Relaxed structures from a DFT study of Ni on Ga's site at the threading edge (a-type) dislocation in GaN (P63mc)

They can include metastable forms and reference structures, such as a clean host or a free molecule. Learned potentials proposed many of the starting structures, and made any amorphous part.

The defect in the dipole's cell (Ga339N340Ni, net moment 3 μB), relaxed in r2SCAN:
680
Lattice="27.1054 0 -0.0001 1.511 27.6512 -0.0001 0 0 10.3674" pbc="T T T"
Ga 16.188 1.613 -0.001
Ga 22.859 1.603 -0.001
Ga 12.819 1.768 0
Ga 26.247 1.753 0
Ga 2.555 1.934 0
Ga 9.427 1.946 0
Ga 4.121 4.734 0.001
Ga 7.867 4.753 0.002
Ga 19.522 7.014 -0.001
Ga 17.974 9.808 0.002
Ga 21.074 9.774 0.002
Ga 14.911 9.946 0.001
Ga 24.166 9.851 0.002
Ga 27.195 10.046 0.001
Ga 11.895 10.133 0.001
Ga 19.519 12.545 0.003
Ga 22.58 12.566 0.003
Ga 16.497 12.695 0.002
Ga 25.589 12.766 0.001
Ga 13.502 12.899 0.001
Ga 1.444 13.058 0
Ga 10.527 13.127 0.001
Ga 4.452 13.268 -0.001
Ga 7.514 13.289 0
Ga 21.038 15.258 0.001
Ga 18.053 15.424 0.001
Ga 24.019 15.467 0.001
Ga 15.08 15.666 0.002
Ga 26.98 15.769 0.001
Ga 12.081 15.865 0.003
Ga 2.895 15.975 0.002
Ga 9.046 16.019 0.003
Ga 5.97 16.06 0.002
Ga 16.735 18.418 0.006
Ga 25.326 18.478 0.005
Ga 13.702 18.607 0.004
Ga 1.269 18.684 0.004
Ga 10.625 18.748 0.002
Ga 4.377 18.797 0.001
Ga 7.507 18.824 0.002
Ga 18.851 21.112 0.002
Ga 23.208 21.134 0
Ga 15.576 21.287 -0.001
Ga 26.498 21.333 -0.001
Ga 12.338 21.447 0
Ga 2.655 21.488 -0.001
Ga 9.112 21.539 0
Ga 5.897 21.555 0
Ga 21.031 23.699 0.005
Ga 17.527 23.896 0.005
Ga 24.544 23.914 0.005
Ga 14.144 24.076 0
Ga 27.947 24.1 0
Ga 4.198 24.24 -0.001
Ga 10.807 24.225 -0.001
Ga 19.345 26.493 -0.001
Ga 22.718 26.495 -0.001
Ga 15.941 26.661 0.002
Ga 26.139 26.665 0.002
Ga 2.442 26.841 0.001
Ga 12.553 26.837 0
Ga 5.834 26.992 -0.001
Ga 9.176 26.991 -0.001
N 17.977 9.817 1.947
N 21.078 9.78 1.946
N 24.17 9.859 1.946
N 14.906 9.956 1.949
N 11.878 10.147 1.947
N 27.211 10.054 1.944
N 3.035 10.377 1.925
N 8.943 10.421 1.926
N 5.988 10.652 1.902
N 19.526 12.561 1.938
N 22.573 12.582 1.937
N 16.503 12.707 1.943
N 25.582 12.776 1.94
N 13.509 12.918 1.946
N 1.436 13.068 1.938
N 10.533 13.139 1.94
N 4.438 13.297 1.931
N 7.527 13.318 1.931
N 21.037 15.294 1.921
N 18.047 15.43 1.934
N 24.022 15.473 1.932
N 15.084 15.687 1.945
N 26.974 15.784 1.942
N 12.088 15.882 1.945
N 2.886 15.991 1.941
N 9.058 16.037 1.942
N 5.971 16.076 1.941
N 19.573 18.11 1.911
N 22.487 18.127 1.911
N 16.693 18.442 1.942
N 25.364 18.498 1.94
N 13.686 18.622 1.946
N 1.284 18.696 1.944
N 4.38 18.802 1.944
N 7.511 18.827 1.946
N 10.625 18.757 1.945
N 18.588 21.155 1.931
N 23.465 21.175 1.93
N 26.579 21.342 1.949
N 19.521 1.532 1.964
N 16.192 1.588 1.965
N 22.857 1.574 1.965
N 12.817 1.746 1.965
N 26.25 1.725 1.964
N 2.559 1.909 1.967
N 9.422 1.925 1.968
N 5.994 2.087 1.974
N 17.881 4.279 1.96
N 21.164 4.264 1.96
N 24.473 4.335 1.961
N 14.586 4.372 1.962
N 0.73 4.495 1.964
N 11.242 4.536 1.965
N 4.168 4.707 1.972
N 7.818 4.727 1.974
N 19.524 7.01 1.954
N 22.733 7.031 1.954
N 16.322 7.075 1.955
N 25.955 7.144 1.955
N 13.12 7.214 1.957
N 2.093 7.361 1.953
N 9.892 7.414 1.954
N 5.212 7.797 1.952
N 6.78 7.808 1.953
N 15.491 21.3 1.95
N 12.313 21.447 1.953
N 2.68 21.482 1.952
N 9.113 21.536 1.953
N 5.898 21.551 1.952
N 21.03 23.639 1.982
N 17.513 23.885 1.97
N 24.557 23.9 1.969
N 14.135 24.061 1.962
N 27.956 24.08 1.961
N 4.201 24.221 1.96
N 10.805 24.208 1.961
N 7.507 24.271 1.959
N 19.35 26.461 1.97
N 22.714 26.461 1.97
N 15.939 26.637 1.966
N 26.141 26.636 1.966
N 2.443 26.812 1.964
N 12.553 26.813 1.964
N 5.831 26.968 1.966
N 9.179 26.968 1.967
Ga 19.915 19.936 2.496
Ga 22.141 19.951 2.494
Ga 17.85 0.674 2.591
Ga 21.192 0.672 2.591
Ga 14.471 0.827 2.593
Ga 24.585 0.823 2.593
Ga 0.888 0.999 2.594
Ga 11.084 1.003 2.594
Ga 4.308 1.171 2.591
Ga 7.68 1.173 2.591
Ga 16.217 3.438 2.592
Ga 19.52 3.381 2.592
Ga 22.83 3.422 2.592
Ga 12.88 3.588 2.592
Ga 26.186 3.564 2.592
Ga 2.483 3.751 2.597
Ga 9.499 3.769 2.597
Ga 5.995 3.966 2.597
Ga 17.908 6.123 2.593
Ga 21.135 6.107 2.593
Ga 14.685 6.217 2.592
Ga 24.374 6.176 2.592
Ga 0.529 6.332 2.591
Ga 11.449 6.378 2.591
Ga 3.819 6.532 2.592
Ga 8.174 6.554 2.594
Ga 19.519 8.849 2.595
Ga 16.401 8.917 2.596
Ga 22.65 8.868 2.595
Ga 25.757 8.981 2.596
Ga 13.323 9.058 2.596
Ga 1.701 9.187 2.597
Ga 10.291 9.248 2.597
Ga 4.611 9.554 2.59
Ga 7.378 9.572 2.59
Ga 17.979 11.649 2.595
Ga 21.057 11.608 2.594
Ga 24.132 11.69 2.595
Ga 14.945 11.8 2.595
Ga 27.152 11.896 2.593
Ga 11.946 11.999 2.594
Ga 3.008 12.199 2.593
Ga 8.973 12.243 2.593
Ga 5.988 12.409 2.592
Ga 19.512 14.378 2.592
Ga 22.575 14.398 2.592
Ga 16.499 14.54 2.593
Ga 25.583 14.607 2.591
Ga 13.525 14.766 2.593
Ga 1.438 14.899 2.593
Ga 10.529 14.972 2.593
Ga 4.448 15.102 2.594
Ga 7.507 15.124 2.594
Ga 21.036 17.09 2.576
Ga 18.058 17.249 2.588
Ga 24.014 17.289 2.588
Ga 15.131 17.533 2.593
Ga 26.937 17.619 2.593
Ga 12.116 17.719 2.593
Ga 2.86 17.813 2.594
Ga 5.951 17.901 2.596
Ga 9.053 17.864 2.596
Ga 16.983 20.263 2.589
Ga 25.081 20.313 2.588
Ga 13.858 20.453 2.587
Ga 28.222 20.518 2.588
Ga 4.311 20.625 2.591
Ga 10.687 20.583 2.592
Ni 7.504 20.654 2.582
Ga 19.159 22.913 2.593
Ga 22.905 22.931 2.593
Ga 15.762 23.12 2.586
Ga 26.317 23.156 2.586
Ga 2.564 23.31 2.588
Ga 12.431 23.278 2.588
Ga 5.871 23.381 2.591
Ga 9.136 23.369 2.592
Ga 21.031 25.545 2.589
Ga 17.599 25.719 2.591
Ga 24.472 25.731 2.591
Ga 14.205 25.895 2.591
Ga 27.885 25.911 2.591
Ga 4.169 26.061 2.591
Ga 7.506 26.112 2.59
Ga 10.835 26.051 2.591
N 17.912 6.127 4.546
N 21.128 6.114 4.546
N 14.71 6.217 4.545
N 24.349 6.181 4.545
N 0.448 6.323 4.541
N 11.533 6.365 4.542
N 3.561 6.49 4.522
N 8.437 6.511 4.523
N 19.516 8.843 4.54
N 16.403 8.906 4.539
N 22.644 8.863 4.539
N 13.341 9.042 4.538
N 25.742 8.969 4.536
N 1.663 9.167 4.532
N 10.333 9.224 4.534
N 4.539 9.538 4.503
N 7.454 9.556 4.503
N 17.968 11.632 4.534
N 21.057 11.595 4.534
N 24.14 11.673 4.533
N 14.938 11.783 4.537
N 27.158 11.881 4.534
N 11.943 11.979 4.537
N 3.004 12.193 4.524
N 8.979 12.235 4.525
N 5.989 12.372 4.513
N 19.5 14.349 4.523
N 22.589 14.37 4.523
N 16.494 14.527 4.532
N 25.591 14.597 4.53
N 13.517 14.747 4.538
N 1.445 14.889 4.532
N 10.523 14.959 4.534
N 4.453 15.083 4.529
N 7.5 15.104 4.529
N 21.038 17.014 4.493
N 18.084 17.246 4.518
N 23.991 17.288 4.517
N 15.149 17.518 4.538
N 26.921 17.611 4.536
N 12.12 17.709 4.54
N 2.856 17.806 4.537
N 9.051 17.847 4.538
N 5.947 17.884 4.537
N 20.246 19.858 4.545
N 21.814 19.869 4.544
N 17.134 20.251 4.546
N 24.933 20.304 4.544
N 13.906 20.451 4.548
N 28.176 20.521 4.546
N 4.291 20.633 4.545
N 10.706 20.589 4.546
N 7.502 20.655 4.537
N 17.846 0.697 4.559
N 21.195 0.698 4.559
N 14.471 0.851 4.557
N 24.584 0.852 4.556
N 0.886 1.029 4.558
N 11.085 1.028 4.558
N 4.312 1.204 4.562
N 7.675 1.204 4.562
N 19.519 3.396 4.553
N 22.828 3.442 4.553
N 16.217 3.454 4.553
N 12.889 3.603 4.554
N 26.177 3.584 4.553
N 2.47 3.765 4.561
N 9.512 3.78 4.561
N 5.995 4.026 4.574
N 19.208 22.939 4.565
N 22.858 22.958 4.564
N 15.784 23.129 4.556
N 26.296 23.17 4.555
N 2.554 23.33 4.552
N 12.44 23.293 4.553
N 5.862 23.403 4.551
N 9.145 23.388 4.551
N 21.031 25.578 4.566
N 17.604 25.74 4.56
N 24.467 25.755 4.559
N 14.208 25.919 4.557
N 27.882 25.939 4.556
N 4.169 26.09 4.556
N 7.505 26.133 4.555
N 10.833 26.077 4.557
Ga 4.885 7.714 5.086
Ga 7.111 7.731 5.088
Ga 16.189 1.613 5.183
Ga 19.52 1.554 5.183
Ga 22.859 1.603 5.183
Ga 12.82 1.769 5.183
Ga 26.247 1.753 5.183
Ga 2.555 1.934 5.183
Ga 9.427 1.946 5.183
Ga 5.995 2.12 5.181
Ga 17.881 4.293 5.182
Ga 21.162 4.28 5.182
Ga 14.592 4.386 5.18
Ga 24.465 4.353 5.18
Ga 0.71 4.508 5.178
Ga 11.263 4.545 5.178
Ga 4.121 4.734 5.184
Ga 7.867 4.753 5.185
Ga 19.522 7.014 5.183
Ga 22.72 7.036 5.182
Ga 16.334 7.076 5.182
Ga 25.911 7.146 5.18
Ga 13.166 7.211 5.179
Ga 1.946 7.352 5.18
Ga 10.042 7.402 5.181
Ga 17.974 9.808 5.186
Ga 21.074 9.774 5.186
Ga 14.911 9.946 5.185
Ga 24.165 9.851 5.186
Ga 27.195 10.045 5.185
Ga 11.896 10.133 5.185
Ga 3.013 10.376 5.18
Ga 8.969 10.417 5.18
Ga 5.99 10.575 5.168
Ga 19.519 12.545 5.187
Ga 22.58 12.566 5.187
Ga 16.497 12.695 5.185
Ga 25.589 12.766 5.185
Ga 13.502 12.899 5.185
Ga 1.444 13.058 5.183
Ga 10.527 13.126 5.184
Ga 4.452 13.267 5.183
Ga 7.514 13.288 5.184
Ga 21.038 15.258 5.184
Ga 18.053 15.424 5.185
Ga 24.019 15.467 5.184
Ga 15.08 15.666 5.185
Ga 26.98 15.769 5.185
Ga 12.081 15.865 5.187
Ga 2.895 15.975 5.186
Ga 9.047 16.016 5.187
Ga 5.969 16.057 5.185
Ga 19.648 18.095 5.182
Ga 22.416 18.111 5.182
Ga 16.735 18.418 5.189
Ga 25.326 18.478 5.189
Ga 13.703 18.607 5.188
Ga 1.269 18.684 5.188
Ga 10.625 18.748 5.188
Ga 4.376 18.797 5.187
Ga 7.507 18.818 5.175
Ga 18.851 21.112 5.186
Ga 23.207 21.134 5.184
Ga 15.577 21.287 5.183
Ga 26.497 21.333 5.183
Ga 12.341 21.448 5.183
Ga 2.652 21.489 5.183
Ga 9.118 21.542 5.172
Ga 5.892 21.558 5.172
Ga 21.031 23.699 5.189
Ga 17.527 23.896 5.188
Ga 24.544 23.915 5.188
Ga 14.144 24.077 5.184
Ga 27.947 24.1 5.184
Ga 4.196 24.242 5.183
Ga 10.809 24.227 5.183
Ga 7.506 24.284 5.184
Ga 19.345 26.493 5.183
Ga 22.718 26.495 5.183
Ga 15.941 26.661 5.185
Ga 26.139 26.665 5.185
Ga 2.441 26.841 5.184
Ga 12.554 26.838 5.184
Ga 5.834 26.993 5.183
Ga 9.176 26.991 5.183
N 19.521 1.532 7.148
N 16.192 1.588 7.149
N 22.857 1.575 7.149
N 12.818 1.746 7.149
N 26.25 1.726 7.148
N 17.881 4.279 7.144
N 21.164 4.265 7.144
N 24.472 4.335 7.145
N 14.586 4.372 7.145
N 0.73 4.495 7.147
N 11.242 4.536 7.148
N 19.524 7.01 7.138
N 22.733 7.031 7.138
N 16.322 7.075 7.139
N 25.955 7.144 7.139
N 13.12 7.214 7.14
N 2.093 7.361 7.137
N 9.892 7.414 7.138
N 5.212 7.796 7.136
N 6.78 7.808 7.137
N 17.977 9.817 7.131
N 21.078 9.78 7.13
N 24.17 9.859 7.129
N 14.906 9.956 7.132
N 11.878 10.147 7.13
N 27.211 10.054 7.128
N 3.035 10.377 7.109
N 8.943 10.42 7.109
N 5.988 10.651 7.085
N 19.526 12.561 7.122
N 22.573 12.582 7.121
N 16.503 12.707 7.127
N 25.582 12.776 7.124
N 13.509 12.918 7.13
N 1.436 13.068 7.122
N 10.533 13.138 7.124
N 4.438 13.295 7.114
N 7.526 13.316 7.115
N 21.037 15.294 7.105
N 18.047 15.43 7.117
N 24.022 15.473 7.116
N 15.084 15.687 7.129
N 26.974 15.784 7.125
N 12.088 15.882 7.128
N 2.886 15.992 7.124
N 9.058 16.034 7.125
N 5.97 16.071 7.125
N 19.573 18.11 7.095
N 22.487 18.127 7.094
N 16.693 18.442 7.126
N 25.364 18.498 7.124
N 13.685 18.623 7.13
N 1.284 18.696 7.128
N 4.382 18.802 7.13
N 7.51 18.822 7.123
N 10.623 18.759 7.131
N 18.588 21.155 7.115
N 23.465 21.175 7.113
N 15.492 21.301 7.134
N 26.579 21.342 7.133
N 12.316 21.448 7.136
N 2.678 21.484 7.136
N 9.114 21.538 7.13
N 5.898 21.552 7.129
N 14.137 24.062 7.145
N 27.955 24.081 7.145
N 4.198 24.223 7.144
N 10.808 24.211 7.144
N 7.507 24.269 7.144
N 15.94 26.637 7.15
N 26.14 26.636 7.149
N 2.442 26.813 7.148
N 12.554 26.814 7.148
N 2.559 1.909 7.151
N 9.422 1.925 7.152
N 5.995 2.087 7.158
N 4.168 4.707 7.156
N 7.818 4.726 7.157
N 21.03 23.639 7.165
N 17.513 23.885 7.153
N 24.557 23.9 7.152
N 19.35 26.461 7.154
N 22.714 26.461 7.154
N 5.831 26.967 7.15
N 9.18 26.968 7.15
Ga 19.915 19.935 7.68
Ga 22.142 19.951 7.677
Ga 17.85 0.674 7.775
Ga 21.192 0.672 7.775
Ga 14.471 0.827 7.776
Ga 24.585 0.823 7.776
Ga 0.888 0.999 7.778
Ga 11.084 1.004 7.777
Ga 4.308 1.17 7.775
Ga 7.68 1.172 7.775
Ga 16.217 3.438 7.776
Ga 19.52 3.381 7.776
Ga 22.83 3.422 7.775
Ga 12.881 3.588 7.776
Ga 26.185 3.564 7.776
Ga 2.483 3.751 7.78
Ga 9.498 3.769 7.78
Ga 5.995 3.966 7.781
Ga 17.908 6.123 7.777
Ga 21.135 6.107 7.776
Ga 14.685 6.217 7.776
Ga 24.374 6.176 7.776
Ga 0.529 6.332 7.775
Ga 11.449 6.378 7.775
Ga 3.818 6.531 7.776
Ga 8.175 6.554 7.778
Ga 19.519 8.849 7.779
Ga 16.401 8.917 7.78
Ga 22.65 8.868 7.779
Ga 25.757 8.981 7.78
Ga 13.323 9.058 7.78
Ga 1.701 9.187 7.781
Ga 10.291 9.248 7.781
Ga 4.611 9.554 7.774
Ga 7.378 9.571 7.774
Ga 17.979 11.649 7.779
Ga 21.057 11.608 7.778
Ga 24.132 11.69 7.778
Ga 14.945 11.8 7.779
Ga 27.152 11.896 7.777
Ga 11.946 11.999 7.777
Ga 3.008 12.198 7.776
Ga 8.973 12.242 7.777
Ga 5.988 12.408 7.776
Ga 19.512 14.378 7.776
Ga 22.575 14.398 7.775
Ga 16.499 14.54 7.777
Ga 25.583 14.607 7.775
Ga 13.525 14.767 7.777
Ga 1.438 14.899 7.776
Ga 10.529 14.971 7.777
Ga 4.447 15.1 7.778
Ga 7.507 15.121 7.778
Ga 21.036 17.09 7.76
Ga 18.058 17.249 7.772
Ga 24.014 17.289 7.772
Ga 15.131 17.533 7.777
Ga 26.937 17.62 7.777
Ga 12.116 17.719 7.777
Ga 2.861 17.814 7.777
Ga 5.953 17.893 7.775
Ga 9.051 17.858 7.775
Ga 16.983 20.264 7.772
Ga 25.081 20.313 7.772
Ga 13.859 20.454 7.771
Ga 28.222 20.519 7.772
Ga 4.308 20.63 7.771
Ga 10.691 20.589 7.771
Ga 7.504 20.651 7.764
Ga 19.159 22.913 7.777
Ga 22.905 22.931 7.776
Ga 15.763 23.12 7.77
Ga 26.316 23.156 7.77
Ga 2.562 23.311 7.772
Ga 12.433 23.279 7.772
Ga 5.865 23.383 7.771
Ga 9.144 23.371 7.771
Ga 21.031 25.545 7.772
Ga 17.599 25.719 7.775
Ga 24.471 25.731 7.775
Ga 14.206 25.896 7.775
Ga 27.885 25.911 7.775
Ga 4.167 26.062 7.774
Ga 7.506 26.111 7.774
Ga 10.837 26.052 7.774
N 17.846 0.697 9.742
N 21.195 0.698 9.742
N 14.471 0.85 9.74
N 24.584 0.851 9.74
N 0.886 1.028 9.742
N 11.085 1.027 9.742
N 4.312 1.204 9.746
N 7.675 1.203 9.746
N 19.519 3.396 9.737
N 22.829 3.442 9.736
N 16.217 3.454 9.737
N 12.888 3.603 9.737
N 26.177 3.584 9.737
N 2.47 3.765 9.745
N 9.512 3.78 9.745
N 17.912 6.127 9.73
N 21.128 6.113 9.73
N 14.71 6.217 9.729
N 24.349 6.181 9.728
N 0.448 6.323 9.725
N 11.534 6.365 9.726
N 3.561 6.489 9.705
N 8.438 6.51 9.707
N 19.516 8.843 9.723
N 16.403 8.906 9.723
N 22.644 8.863 9.722
N 13.341 9.042 9.722
N 25.742 8.969 9.72
N 1.663 9.167 9.716
N 10.333 9.224 9.718
N 4.539 9.539 9.686
N 7.454 9.556 9.687
N 17.968 11.632 9.718
N 21.057 11.595 9.717
N 24.141 11.674 9.717
N 14.938 11.783 9.721
N 27.158 11.881 9.717
N 11.942 11.979 9.721
N 3.005 12.193 9.708
N 8.979 12.236 9.709
N 5.99 12.372 9.697
N 19.5 14.349 9.707
N 22.589 14.37 9.706
N 16.493 14.527 9.715
N 25.591 14.597 9.714
N 13.517 14.747 9.721
N 1.445 14.889 9.716
N 10.522 14.96 9.718
N 4.454 15.084 9.713
N 7.5 15.105 9.713
N 21.038 17.014 9.677
N 18.083 17.246 9.701
N 23.991 17.288 9.7
N 15.148 17.518 9.722
N 26.921 17.611 9.719
N 12.12 17.709 9.723
N 2.856 17.806 9.72
N 5.95 17.888 9.72
N 9.048 17.851 9.721
N 20.245 19.858 9.729
N 21.814 19.869 9.727
N 17.133 20.252 9.73
N 24.934 20.305 9.728
N 13.904 20.452 9.732
N 28.178 20.521 9.73
N 4.295 20.634 9.728
N 10.701 20.59 9.728
N 7.502 20.656 9.718
N 19.208 22.939 9.749
N 22.859 22.958 9.748
N 15.783 23.129 9.74
N 26.296 23.17 9.739
N 2.554 23.33 9.736
N 12.439 23.293 9.737
N 5.863 23.398 9.733
N 9.143 23.384 9.734
N 21.031 25.578 9.75
N 17.604 25.74 9.743
N 24.467 25.755 9.743
N 14.207 25.918 9.74
N 27.882 25.939 9.74
N 4.17 26.089 9.74
N 7.505 26.133 9.739
N 10.833 26.075 9.741
N 5.995 4.026 9.757
Ga 4.885 7.714 10.269
Ga 7.111 7.73 10.271
Ga 19.52 1.554 10.366
Ga 5.995 2.12 10.364
Ga 17.881 4.293 10.365
Ga 21.162 4.28 10.366
Ga 14.592 4.386 10.364
Ga 24.465 4.353 10.364
Ga 0.71 4.508 10.362
Ga 11.263 4.545 10.362
Ga 22.72 7.036 10.366
Ga 16.334 7.076 10.366
Ga 25.911 7.146 10.364
Ga 13.166 7.211 10.363
Ga 1.946 7.352 10.364
Ga 10.043 7.402 10.364
Ga 3.013 10.376 10.363
Ga 8.969 10.418 10.364
Ga 5.99 10.575 10.352
Ga 19.648 18.094 10.366
Ga 22.415 18.112 10.366
Ga 7.506 24.284 10.366
